Relaxed structures: Fm-3m Ir(100) on Fm-3m SnF3(100)

5 cells of Ir(100) on 1 of SnF3(100), with [031] along [011]; the film is strained by +1.3% and +1.3% in the plane and −0.9% along its normal. The learned potential PET-MAD placed the film on the substrate, for up to three pairs of terminations. DFT then relaxed up to 6 Å on each side of the interface, with the rest of the substrate held and the rest of the film rigid, and the same atoms of each slab alone.

The strained slab of Fm-3m Ir(100) alone (Ir35), relaxed in r2SCAN+rVV10:
35
Lattice="6.1395 0 0 0 6.1395 0 0 0 25.6" pbc="T T F"
Ir 1.455 0.553 7.198
Ir 3.911 1.781 7.198
Ir 0.228 3.009 7.198
Ir 2.683 4.237 7.198
Ir 5.139 5.465 7.198
Ir 5.753 1.167 8.987
Ir 2.07 2.395 8.986
Ir 4.526 3.623 8.986
Ir 0.842 4.851 8.986
Ir 3.298 6.079 8.986
Ir 1.456 0.553 10.901
Ir 3.912 1.781 10.901
Ir 0.228 3.009 10.901
Ir 2.684 4.237 10.901
Ir 5.14 5.465 10.901
Ir 5.753 1.167 12.799
Ir 2.069 2.395 12.799
Ir 4.525 3.623 12.799
Ir 0.841 4.851 12.799
Ir 3.297 6.079 12.799
Ir 1.456 0.553 14.713
Ir 3.912 1.781 14.713
Ir 0.228 3.009 14.713
Ir 2.684 4.237 14.713
Ir 5.14 5.465 14.713
Ir 5.756 1.165 16.625
Ir 2.072 2.393 16.625
Ir 4.528 3.621 16.625
Ir 0.845 4.849 16.625
Ir 3.3 6.077 16.625
Ir 1.462 0.55 18.421
Ir 3.918 1.778 18.421
Ir 0.234 3.006 18.421
Ir 2.69 4.234 18.421
Ir 5.146 5.462 18.421
